Relaxed structures from a DFT study of an N vacancy near the interface of SiO2 on Si3N4

They can include metastable forms and reference structures, such as a clean host or a free molecule. Learned potentials proposed many of the starting structures, and made any amorphous part.

A periodic cell (H11N80O75Si97, charge +2, net moment 1 μB), relaxed in r2SCAN:
263
Lattice="11.3 0 0 0 11.3 0 0.0291 0.0511 25.4063" pbc="T T T"
O 6.325 10.145 0.127
Si 6.893 8.623 0.23
N 1.81 6.468 0.33
Si 3.23 9.738 0.286
O 10.527 10.595 0.323
O 9.01 5.908 0.386
N 10.739 7.874 0.437
Si 9.66 2.266 0.681
O 5.001 5.939 0.799
N 4.204 8.375 0.799
N 1.691 9.267 0.859
Si 1.18 2.027 1.05
O 11.109 2.959 0.952
Si 6.138 4.821 1.081
N 3.795 11.153 1.081
N 8.322 3.1 1.283
Si 3.501 3.841 1.315
Si 5.532 10.916 1.265
Si 10.027 6.628 1.413
N 6.287 1.043 1.615
O 2.577 2.552 1.682
N 5.107 3.526 1.729
N 9.296 0.882 1.849
N 6.65 7.97 1.827
Si 1.548 6.133 1.947
Si 10.648 11.131 1.874
N 11.225 5.518 2.008
Si 7.799 1.598 2.065
N 0.706 0.894 2.224
N 2.75 4.979 2.34
Si 5.049 8.417 2.349
N 7.124 5.291 2.442
Si 1.317 9.176 2.542
Si 5.542 2.168 2.711
Si 8.056 3.901 2.784
N 5.229 10.055 2.793
N 9.172 7.109 2.93
H 10.291 9.068 2.947
N 11.01 9.783 2.865
Si 3.786 11.013 2.864
Si 7.416 6.935 2.95
N 1.494 7.539 3.073
N 7.098 2.551 3.412
H 3.665 6.853 3.423
Si 11.002 4.627 3.451
N 2.408 10.164 3.485
N 4.329 1.265 3.633
N 9.509 3.861 3.728
N 4.416 7.48 3.667
Si 0.741 1.722 3.812
N 0.911 3.444 3.754
Si 2.419 4.253 3.845
H 9.743 1.778 3.991
N 10.512 1.339 4.471
Si 9.677 6.729 4.572
N 6.842 7.366 4.601
N 11.18 5.997 4.668
Si 1.358 6.918 4.714
N 2.438 5.67 4.751
N 1.968 1.121 4.923
N 3.457 3.512 5.009
Si 1.882 10.685 5.024
Si 3.546 1.845 5.082
H 7.436 2.466 5.144
Si 5.245 7.203 5.134
N 8.479 5.543 5.187
Si 9.061 3.991 5.435
Si 10.288 0.291 5.719
N 0.331 10.377 5.667
H 6.274 10.803 5.651
N 8.08 2.673 5.931
Si 7.799 6.842 5.948
N 9.274 7.786 5.906
Si 3.313 4.976 5.976
N 4.867 5.673 6.047
N 8.902 10.665 6.042
N 1.85 7.708 6.222
N 3.039 10.164 6.238
H 10.92 4.898 6.337
N 5.041 8.306 6.519
N 10.246 4.189 6.622
Si 7.308 10.802 6.697
N 4.092 1.518 6.756
Si 3.352 8.532 6.801
Si 9.203 9.152 6.887
Si 3.362 0.1 7.328
N 10.709 0.762 7.325
N 2.263 5.151 7.395
Si 5.803 5.266 7.44
N 6.996 6.564 7.425
Si 0.32 10.568 7.353
Si 7.472 2.436 7.5
N 7.54 9.261 7.529
N 6.078 3.516 7.641
Si 1.815 6.792 7.745
Si 6.272 8.133 7.81
N 6.852 0.788 7.851
N 10.633 9.338 8.02
N 1.709 0.192 8.133
Si 4.69 2.567 8.122
Si 10.267 3.765 8.229
N 3.157 7.692 8.336
Si 0.477 1.447 8.416
N 0.589 3.093 8.353
N 8.924 2.668 8.492
Si 1.96 4.048 8.659
N 4.096 10.846 8.784
N 3.268 3.065 8.921
N 4.905 5.517 8.861
N 0.554 6.955 8.947
Si 5.668 0.322 9.132
Si 0.144 8.58 9.324
Si 4.291 6.999 9.444
N 5.61 8.145 9.443
N 10.223 4.807 9.586
H 5.294 4.989 9.636
Si 2.54 10.92 9.639
Si 9.358 1.527 9.66
N 5.117 1.803 9.695
H 9.303 5.026 9.946
N 1.582 9.547 9.902
N 11.001 1.075 9.952
N 1.692 4.821 10.178
Si 0.232 5.725 10.217
N 6.509 10.615 10.203
Si 3.584 2.282 10.45
N 2.343 1.006 10.726
Si 7.983 11.235 10.739
Si 5.871 9.121 10.829
N 10.81 8.653 10.91
N 8.361 1.642 11.011
N 3.85 6.489 11.033
H 8.74 6.966 11.1
Si 0.587 0.823 11.428
Si 2.921 5.013 11.363
Si 1.079 9.169 11.508
N 3.672 3.467 11.719
Si 9.917 7.486 11.812
N 11.145 6.228 11.851
O 7.055 8.759 11.91
N 4.458 9.185 11.879
N 8.684 10.789 12.236
Si 3.747 7.641 12.312
N 0.882 10.646 12.303
N 2.003 7.994 12.387
Si 9.065 1.191 12.547
N 10.757 1.626 12.591
O 2.223 5.4 12.787
O 5.59 4.747 12.931
Si 1.134 6.588 12.954
Si 7.421 9.928 13.026
N 6.081 11.072 13.002
Si 4.519 3.548 13.281
N 9.576 8.157 13.342
Si 4.598 10.248 13.306
O 3.234 11.118 13.479
O 5.388 2.238 13.586
H 10.218 8.906 13.585
O 8.012 1.653 13.692
N 4.635 7.067 13.739
Si 1.682 10.736 13.819
Si 5.989 5.969 13.922
O 7.431 6.769 13.893
Si 6.474 1.142 13.974
Si 0.111 1.915 14.153
O 1.197 3.093 14.18
O 0.812 6.875 14.521
O 0.893 0.573 14.604
O 3.593 3.754 14.629
Si 8.387 7.938 14.56
O 1.504 9.409 14.679
N 7.547 9.449 14.664
N 4.828 9.555 14.884
O 10.238 2.195 15.196
Si 4.498 7.923 15.243
O 6.174 5.164 15.323
Si 2.237 3.296 15.438
O 6.358 0.523 15.472
Si 1.51 8.007 15.482
Si 6.254 10.186 15.664
O 3.035 7.616 15.83
O 9.106 7.777 15.985
O 2.408 1.865 16.23
O 5.634 7.412 16.305
O 1.511 4.368 16.457
Si 6.316 5.973 16.721
Si 10.224 1.995 16.808
O 10.488 5.79 16.826
O 0.796 8.233 16.894
O 8.73 1.548 17.146
O 0.072 0.957 17.241
O 7.811 6.103 17.331
Si 9.294 6.788 17.259
O 6.119 9.951 17.259
Si 1.678 0.893 17.377
Si 0.198 4.671 17.419
O 1.958 10.57 17.467
O 10.574 3.363 17.553
O 5.441 5.146 17.75
Si 1.208 9.255 18.11
O 4.663 2.795 18.346
Si 7.955 1.792 18.54
O 7.257 3.256 18.559
Si 5.812 10.772 18.643
O 6.819 0.7 18.694
O 2.244 1.581 18.729
Si 5.78 3.91 18.728
O 9.665 7.506 18.671
O 11.083 9.712 18.733
O 4.356 0.162 18.761
O 0.585 5.116 18.904
Si 3.815 1.651 19.126
O 2.094 8.401 19.188
Si 9.972 8.852 19.551
O 9.037 1.508 19.696
O 8.552 9.583 19.765
O 6.023 9.842 19.953
O 5.725 4.605 20.177
O 3.845 6.565 20.207
Si 0.741 4.981 20.509
Si 2.514 7.473 20.477
O 3.933 2.125 20.662
O 1.843 3.815 20.72
O 1.322 6.449 20.938
Si 7.372 9.848 20.863
Si 4.841 5.611 21.085
O 10.606 8.751 21.052
Si 8.965 1.001 21.234
O 10.659 4.554 21.301
Si 3.139 3.249 21.507
O 7.665 11.334 21.493
O 10.24 0.074 21.595
O 2.897 8.468 21.709
O 8.957 2.418 22.028
O 3.988 4.552 21.979
O 5.813 6.525 21.976
O 7.29 8.711 22.015
Si 10.843 9.973 22.125
O 1.123 10.277 22.358
Si 10.045 3.55 22.46
O 2.667 2.449 22.806
Si 6.832 7.396 22.866
Si 2.196 9.218 22.944
O 11.282 2.665 22.995
O 8.117 6.488 23.283
O 10.14 9.474 23.494
Si 1.409 2.923 23.663
O 9.349 4.317 23.719
O 1.455 4.606 23.742
O 1.286 8.149 23.773
O 3.689 6.547 23.991
O 3.229 9.837 24.048
Si 8.35 5.366 24.441
N 6.132 7.78 24.39
Si 2.552 5.497 24.554
H 9.573 1.803 24.728
O 1.514 1.871 24.902
O 6.933 4.777 25.028
Si 4.716 7.169 25.116
Si 9.979 9.275 25.078
O 3.372 4.24 25.176
Si 1.088 7.986 25.359
O 8.467 8.888 25.368

A periodic cell (H11N80O75Si97, charge +2, net moment 1 μB), relaxed in r2SCAN:
263
Lattice="11.3 0 0 0 11.3 0 0.0291 0.0511 25.4063" pbc="T T T"
O 6.306 10.14 0.148
Si 6.879 8.623 0.24
N 1.807 6.475 0.337
Si 3.213 9.731 0.305
O 10.513 10.588 0.329
O 8.992 5.897 0.39
N 10.725 7.871 0.438
Si 9.649 2.241 0.675
O 4.993 5.939 0.81
N 4.193 8.367 0.823
N 1.676 9.269 0.883
O 11.082 2.955 0.966
Si 1.155 2.022 1.066
Si 6.112 4.803 1.071
N 3.772 11.144 1.103
N 8.301 3.071 1.254
Si 3.48 3.829 1.322
Si 5.503 10.904 1.283
Si 10.027 6.613 1.396
N 6.258 1.033 1.616
O 2.553 2.546 1.697
N 5.089 3.515 1.732
N 6.644 7.969 1.848
N 9.277 0.866 1.866
Si 10.634 11.116 1.88
N 11.226 5.522 2.002
Si 1.554 6.142 1.954
Si 7.771 1.575 2.052
N 0.668 0.896 2.246
N 2.735 4.971 2.345
N 7.117 5.267 2.428
Si 5.036 8.412 2.374
Si 1.313 9.193 2.575
Si 5.519 2.156 2.721
Si 8.039 3.87 2.746
N 5.206 10.049 2.815
Si 7.414 6.903 2.924
N 9.163 7.076 2.935
H 10.278 9.046 2.911
N 10.987 9.772 2.879
Si 3.758 11.015 2.891
N 1.502 7.546 3.078
N 7.09 2.54 3.399
Si 10.996 4.634 3.439
H 3.71 6.817 3.469
N 2.378 10.189 3.527
N 4.31 1.264 3.645
N 9.482 3.889 3.705
N 4.447 7.467 3.708
Si 0.712 1.714 3.844
N 0.883 3.446 3.768
H 9.696 1.541 3.899
Si 2.402 4.25 3.853
N 10.467 1.347 4.521
Si 9.711 6.758 4.559
N 6.886 7.213 4.615
N 2.452 5.675 4.744
N 11.194 6.007 4.663
Si 1.384 6.929 4.717
N 1.952 1.151 4.937
N 3.442 3.519 5.007
Si 3.534 1.857 5.112
Si 1.9 10.721 5.108
H 7.396 2.422 5.164
Si 5.266 7.153 5.178
N 8.579 5.519 5.314
Si 9.074 3.884 5.401
N 0.329 10.42 5.716
Si 10.288 0.31 5.806
N 8.04 2.66 5.937
N 9.272 7.801 5.883
Si 3.314 4.972 5.978
Si 7.829 6.833 6.006
N 4.877 5.648 6.063
N 1.865 7.714 6.213
N 3.101 10.139 6.232
H 10.946 4.879 6.284
N 8.912 10.685 6.3
H 5.585 10.668 6.468
N 10.238 4.217 6.605
N 5.111 8.265 6.55
N 4.205 1.527 6.695
Si 3.381 8.518 6.786
Si 9.301 9.094 6.945
Si 4.295 11.125 6.98
N 10.669 0.819 7.402
N 2.261 5.161 7.375
Si 0.363 10.617 7.411
Si 7.46 2.501 7.539
Si 5.798 5.266 7.476
N 7.022 6.559 7.458
N 6.068 3.538 7.667
Si 1.835 6.798 7.738
N 7.734 9.186 7.839
Si 7.988 10.923 7.768
Si 6.34 8.144 7.891
N 6.837 0.88 7.979
N 10.717 9.318 8.018
N 1.657 0.203 8.111
Si 4.669 2.547 8.101
N 0.571 3.135 8.305
Si 10.248 3.781 8.261
N 3.19 7.679 8.313
Si 0.557 1.464 8.439
N 8.928 2.695 8.463
Si 1.957 4.068 8.645
N 4.225 10.839 8.713
N 3.257 3.079 8.881
N 4.902 5.526 8.883
N 0.588 6.957 8.936
Si 5.657 0.372 9.258
Si 0.245 8.598 9.329
Si 9.403 1.31 9.4
Si 2.596 10.965 9.433
Si 4.296 7.007 9.46
N 5.621 8.135 9.476
N 10.202 4.882 9.559
N 5.091 1.855 9.734
H 5.267 4.974 9.653
N 11.042 1.083 9.923
N 1.694 9.549 9.864
H 9.339 4.892 10.085
N 1.692 4.825 10.171
Si 0.24 5.749 10.21
N 6.537 10.603 10.216
Si 3.553 2.307 10.435
N 2.372 1.014 10.639
Si 8.076 11.147 10.656
N 8.461 1.514 10.824
N 10.899 8.691 10.902
Si 5.886 9.119 10.853
N 3.848 6.501 11.042
H 8.796 7.051 11.045
Si 0.633 0.835 11.371
Si 2.914 5.028 11.367
Si 1.178 9.213 11.478
N 3.659 3.487 11.71
N 11.165 6.258 11.839
Si 9.966 7.543 11.786
O 7.08 8.745 11.913
N 4.484 9.189 11.894
N 8.735 10.758 12.186
Si 3.769 7.653 12.328
N 0.95 10.678 12.274
Si 9.103 1.196 12.4
N 2.038 8.019 12.397
N 10.789 1.636 12.536
O 2.22 5.418 12.791
O 5.594 4.763 12.932
Si 1.149 6.624 12.952
Si 7.463 9.94 12.999
N 6.116 11.076 12.97
Si 4.524 3.555 13.262
N 9.612 8.176 13.329
Si 4.632 10.269 13.303
O 8.035 1.689 13.53
O 5.403 2.246 13.546
O 3.278 11.15 13.481
H 10.231 8.945 13.57
N 4.658 7.083 13.752
Si 1.72 10.77 13.798
Si 6.522 1.168 13.897
Si 6.007 5.981 13.925
O 7.455 6.776 13.896
Si 0.099 1.918 14.112
O 1.161 3.121 14.193
O 0.837 6.912 14.521
Si 8.417 7.954 14.541
O 0.917 0.601 14.576
O 3.591 3.746 14.607
N 7.59 9.471 14.641
O 1.539 9.45 14.674
N 4.874 9.585 14.883
O 10.209 2.144 15.155
O 6.184 5.18 15.33
Si 4.532 7.957 15.25
O 6.442 0.564 15.411
Si 2.234 3.305 15.422
Si 1.539 8.048 15.474
Si 6.31 10.231 15.632
O 3.064 7.663 15.835
O 9.128 7.796 15.973
O 2.418 1.877 16.22
O 5.661 7.437 16.317
O 1.539 4.384 16.459
Si 6.339 5.995 16.723
Si 10.222 1.991 16.768
O 10.521 5.82 16.817
O 0.815 8.264 16.885
O 0.081 0.974 17.228
O 8.737 1.55 17.153
Si 9.318 6.807 17.244
O 6.173 10.013 17.233
O 7.839 6.116 17.323
Si 1.686 0.913 17.366
Si 0.209 4.676 17.395
O 10.567 3.379 17.478
O 1.97 10.592 17.477
O 5.473 5.173 17.765
Si 1.218 9.276 18.108
O 4.682 2.816 18.357
Si 7.974 1.814 18.547
O 7.282 3.281 18.573
Si 5.833 10.801 18.625
O 4.371 0.182 18.744
O 6.828 0.736 18.729
O 2.256 1.605 18.717
Si 5.801 3.93 18.735
O 9.683 7.52 18.664
O 11.093 9.729 18.738
O 0.57 5.083 18.901
Si 3.825 1.668 19.117
O 2.093 8.412 19.193
Si 9.985 8.861 19.547
O 9.057 1.522 19.705
O 8.562 9.584 19.774
O 6.031 9.85 19.928
O 5.73 4.614 20.192
O 3.835 6.567 20.214
Si 0.729 4.974 20.504
Si 2.502 7.474 20.474
O 3.925 2.126 20.663
O 1.828 3.81 20.738
O 1.308 6.445 20.924
Si 7.368 9.851 20.853
Si 4.831 5.611 21.09
O 10.616 8.758 21.054
Si 8.963 1.003 21.236
O 10.647 4.553 21.306
Si 3.13 3.245 21.511
O 7.664 11.333 21.492
O 10.238 0.08 21.609
O 2.878 8.46 21.72
O 8.945 2.414 22.042
O 3.977 4.551 21.984
O 5.792 6.527 21.994
O 7.269 8.717 22.014
Si 10.839 9.976 22.129
O 1.116 10.282 22.383
Si 10.035 3.548 22.461
O 2.661 2.45 22.818
Si 6.816 7.404 22.868
O 11.27 2.666 23.006
Si 2.186 9.215 22.954
O 8.102 6.495 23.291
O 10.124 9.47 23.494
Si 1.398 2.921 23.671
O 9.337 4.316 23.723
O 1.441 4.605 23.758
O 1.27 8.152 23.788
O 3.68 6.546 24.001
O 3.222 9.822 24.068
Si 8.333 5.362 24.435
N 6.121 7.781 24.402
Si 2.542 5.497 24.561
H 9.58 1.761 24.728
O 1.495 1.874 24.918
O 6.915 4.771 25.024
Si 4.704 7.169 25.127
Si 9.965 9.271 25.076
O 3.364 4.239 25.185
Si 1.08 7.991 25.374
O 8.454 8.889 25.387

A periodic cell (H11N80O75Si97, charge +3), relaxed in r2SCAN:
263
Lattice="11.3 0 0 0 11.3 0 0.0291 0.0511 25.4063" pbc="T T T"
O 8.43 8.866 0.003
O 6.286 10.137 0.126
Si 6.885 8.628 0.226
N 1.806 6.465 0.33
Si 3.207 9.725 0.278
O 10.543 10.587 0.326
O 8.983 5.904 0.386
N 10.725 7.871 0.432
Si 9.644 2.249 0.662
O 4.997 5.944 0.814
N 4.183 8.361 0.796
N 1.687 9.252 0.884
O 11.082 2.954 0.962
Si 1.153 2.023 1.056
Si 6.117 4.802 1.071
N 3.771 11.136 1.099
N 8.302 3.079 1.265
Si 3.481 3.825 1.317
Si 5.508 10.919 1.26
Si 10.018 6.617 1.392
N 6.263 1.034 1.622
O 2.559 2.537 1.687
N 5.09 3.515 1.733
N 9.275 0.863 1.841
N 6.632 7.98 1.841
Si 1.544 6.132 1.946
Si 10.636 11.123 1.878
N 11.216 5.521 2.001
Si 7.781 1.583 2.057
N 0.677 0.894 2.24
N 2.729 4.964 2.341
N 7.11 5.274 2.433
Si 5.018 8.393 2.352
Si 1.308 9.185 2.575
Si 5.524 2.163 2.725
Si 8.04 3.879 2.76
N 5.175 10.046 2.774
Si 7.409 6.909 2.925
N 9.156 7.09 2.924
H 10.275 9.051 2.921
N 10.99 9.771 2.871
Si 3.741 11.038 2.894
N 1.499 7.541 3.076
N 7.09 2.541 3.404
Si 10.989 4.628 3.439
H 3.656 6.846 3.461
N 2.375 10.191 3.523
N 4.31 1.264 3.643
N 9.484 3.876 3.717
N 4.423 7.464 3.689
Si 0.71 1.711 3.837
N 0.882 3.441 3.761
Si 2.396 4.246 3.849
H 9.689 1.685 3.987
N 10.471 1.321 4.506
Si 9.689 6.742 4.554
N 6.853 7.27 4.605
N 2.439 5.671 4.744
N 11.179 6.002 4.657
Si 1.362 6.919 4.715
N 1.953 1.148 4.93
N 3.439 3.517 5.006
Si 3.532 1.855 5.114
Si 1.889 10.724 5.108
H 7.398 2.447 5.171
Si 5.246 7.146 5.156
N 8.536 5.536 5.258
Si 9.065 3.933 5.422
N 0.321 10.42 5.712
Si 10.278 0.311 5.806
N 8.047 2.677 5.94
N 9.257 7.805 5.866
Si 3.302 4.966 5.975
Si 7.812 6.834 5.979
N 4.869 5.649 6.052
N 1.849 7.705 6.216
N 3.096 10.136 6.224
H 10.952 4.866 6.308
N 8.906 10.684 6.301
H 5.578 10.636 6.464
N 10.249 4.196 6.614
N 5.075 8.233 6.561
N 4.209 1.517 6.691
Si 3.347 8.521 6.786
Si 9.292 9.088 6.934
Si 4.294 11.118 6.98
N 10.666 0.812 7.404
N 2.259 5.155 7.377
N 7.014 6.558 7.441
Si 0.351 10.609 7.41
Si 7.465 2.499 7.536
Si 5.799 5.263 7.468
N 6.067 3.537 7.662
Si 1.816 6.785 7.739
N 7.726 9.184 7.835
Si 7.99 10.922 7.773
Si 6.349 8.133 7.905
N 6.833 0.875 7.973
N 10.71 9.306 8.014
N 1.653 0.184 8.109
Si 4.674 2.541 8.103
N 0.577 3.121 8.328
Si 10.251 3.769 8.257
N 3.175 7.681 8.319
Si 0.556 1.45 8.444
N 8.928 2.685 8.468
Si 1.96 4.06 8.654
N 4.224 10.83 8.708
N 3.264 3.078 8.881
N 4.894 5.529 8.867
N 0.579 6.945 8.936
Si 5.659 0.366 9.256
Si 0.237 8.587 9.326
Si 9.401 1.304 9.406
Si 2.597 10.958 9.431
Si 4.295 7.001 9.467
N 5.616 8.129 9.478
N 10.203 4.865 9.565
H 5.235 4.957 9.633
N 5.093 1.847 9.732
N 11.04 1.062 9.924
N 1.701 9.528 9.857
H 9.338 4.873 10.088
N 1.695 4.824 10.174
Si 0.234 5.734 10.216
N 6.534 10.595 10.214
Si 3.556 2.299 10.436
N 2.372 1.006 10.632
Si 8.068 11.14 10.667
N 8.46 1.504 10.829
N 10.906 8.68 10.905
Si 5.885 9.113 10.857
N 3.849 6.49 11.044
H 8.795 7.051 11.044
Si 0.631 0.826 11.375
Si 2.913 5.016 11.375
Si 1.186 9.198 11.479
N 3.659 3.477 11.711
N 11.164 6.254 11.841
Si 9.962 7.538 11.792
O 7.079 8.735 11.911
N 4.481 9.18 11.893
N 8.735 10.745 12.19
Si 3.772 7.642 12.332
N 0.962 10.667 12.269
Si 9.106 1.186 12.407
N 2.042 8.004 12.395
N 10.791 1.625 12.537
O 2.22 5.408 12.796
O 5.591 4.753 12.932
Si 1.149 6.612 12.958
Si 7.462 9.925 13.003
N 6.117 11.064 12.97
Si 4.525 3.543 13.268
N 9.609 8.172 13.334
Si 4.631 10.262 13.301
O 8.037 1.675 13.534
O 5.405 2.234 13.54
O 3.28 11.143 13.487
H 10.242 8.924 13.59
N 4.665 7.076 13.752
Si 1.721 10.761 13.803
Si 6.523 1.158 13.9
Si 6.014 5.965 13.928
O 7.457 6.765 13.89
Si 0.101 1.911 14.116
O 1.171 3.107 14.185
O 0.832 6.905 14.522
Si 8.416 7.938 14.549
O 0.907 0.585 14.575
O 3.594 3.736 14.61
N 7.579 9.453 14.645
O 1.544 9.434 14.667
N 4.876 9.569 14.878
O 10.21 2.145 15.153
O 6.189 5.169 15.331
Si 4.531 7.939 15.257
O 6.437 0.552 15.411
Si 2.235 3.294 15.424
Si 1.536 8.039 15.478
Si 6.309 10.222 15.642
O 3.062 7.65 15.834
O 9.127 7.785 15.977
O 2.414 1.864 16.217
O 5.665 7.425 16.316
O 1.536 4.374 16.454
Si 6.341 5.982 16.727
Si 10.218 1.986 16.769
O 10.523 5.812 16.817
O 0.809 8.259 16.885
O 8.731 1.545 17.146
O 0.074 0.964 17.223
Si 9.319 6.795 17.25
O 6.158 10.001 17.237
O 7.84 6.105 17.326
Si 1.679 0.905 17.367
Si 0.209 4.667 17.396
O 10.566 3.371 17.482
O 1.966 10.584 17.474
O 5.464 5.167 17.765
Si 1.213 9.271 18.109
O 4.672 2.811 18.352
Si 7.966 1.808 18.539
O 7.272 3.273 18.564
Si 5.822 10.796 18.628
O 4.361 0.177 18.742
O 6.823 0.726 18.72
O 2.246 1.6 18.717
Si 5.793 3.921 18.732
O 9.681 7.512 18.667
O 11.089 9.724 18.739
O 0.575 5.078 18.9
Si 3.816 1.663 19.115
O 2.09 8.405 19.189
Si 9.978 8.857 19.545
O 9.048 1.521 19.699
O 8.555 9.581 19.768
O 6.022 9.846 19.931
O 5.725 4.603 20.19
O 3.834 6.561 20.211
Si 0.728 4.97 20.502
Si 2.501 7.467 20.468
O 3.922 2.12 20.66
O 1.822 3.804 20.744
Si 7.363 9.853 20.846
O 1.308 6.441 20.926
Si 4.827 5.602 21.085
O 10.605 8.756 21.054
Si 8.953 1.005 21.23
O 10.645 4.552 21.306
Si 3.129 3.238 21.508
O 7.657 11.332 21.489
O 10.229 0.083 21.607
O 2.879 8.459 21.712
O 8.936 2.416 22.038
O 3.973 4.546 21.985
O 5.788 6.519 21.993
O 7.266 8.718 22.012
Si 10.829 9.979 22.12
O 1.106 10.284 22.375
Si 10.03 3.545 22.454
O 2.661 2.44 22.817
Si 6.818 7.4 22.849
Si 2.179 9.219 22.935
O 11.261 2.657 23.003
O 8.101 6.496 23.291
O 10.119 9.473 23.492
Si 1.392 2.907 23.659
O 9.336 4.313 23.723
O 1.437 4.591 23.761
O 1.276 8.155 23.782
O 3.679 6.535 23.991
O 3.215 9.836 24.051
Si 8.332 5.359 24.43
N 6.127 7.775 24.398
Si 2.541 5.483 24.55
H 9.566 1.779 24.712
O 1.492 1.862 24.912
O 6.913 4.77 25.023
Si 4.708 7.15 25.108
Si 9.972 9.279 25.072
O 3.376 4.238 25.182
Si 1.075 7.975 25.36
